Tetragonal HfZrZn2Ga4 from first principles

HfZrZn2Ga4 was modelled from ZrZnGa2 (P4/mmm; itself a constructed crystal) by replacing 50% of the Zr by Hf in an ordered pattern.

Method
GPAW relaxed the cell in PBEsol, with GPAW's PBE PAW data sets, plane waves to 550 eV, Gaussian smearing of 0.1 eV. A copy was also relaxed with the machine-learned potential PET-OMat-S and r2SCAN-L (VASP).

Computing times, on virtual CPUs of a shared Intel Xeon server
Method | k-points | One run
PBEsol (GPAW) | 9×9×9 | 3.5 min on 2 CPUs
r2SCAN-L (VASP) | 9×9×9 | not given
r2SCAN (GPAW) | 9×9×9 | 4 min on 8 CPUs
PET-OMat-S | n/a | under 1 s on 1 CPU
One run is the wall time to compute the 8-atom cell from scratch, at fixed geometry with those k-points, plus any analysis of its bands, orbitals and charges, which differs between methods.

r2SCAN-L is an orbital-free form of r2SCAN, which takes the density's Laplacian in place of the kinetic energy density. The density of states is a broadened average over interpolated bands, and can be 20% or more from the value at the Fermi level itself.

Structure
The crystal is tetragonal (I4/mmm). Its primitive cell in extended XYZ format, in Å:
8
Lattice="4.0364 0 3.9594 0 4.0364 3.9594 -4.0364 0 3.9594" pbc="T T T"
Zn -2.018 2.018 3.959
Zn 2.018 2.018 3.959
Ga 0 2.018 1.98
Ga 0 2.018 5.939
Ga 2.018 0 1.98
Ga -2.018 0 1.98
Hf 0 0 0
Zr 0 0 3.959

Properties
Property | PBEsol | PET-OMat-S | r2SCAN-L
Formation energy (eV/atom) | −0.491 | −0.430 | −0.422
Volume per atom (Å³) | 16.13 | 16.83 | 16.43
Bulk modulus (GPa) | 117 | 99 | n/a
Density of states within 0.4 eV of E_F (states/eV per atom) | 0.26 | n/a | 0.27
Shear modulus (GPa) | 74 | 54 | n/a
Debye temperature from elasticity (K) | 380 | 329 | n/a

It has no band gap in PBEsol, and the states at the Fermi level are mainly Zr d, Hf d and Ga p.

Stability
At 0 K, PBEsol finds no imaginary vibration at the zone centre.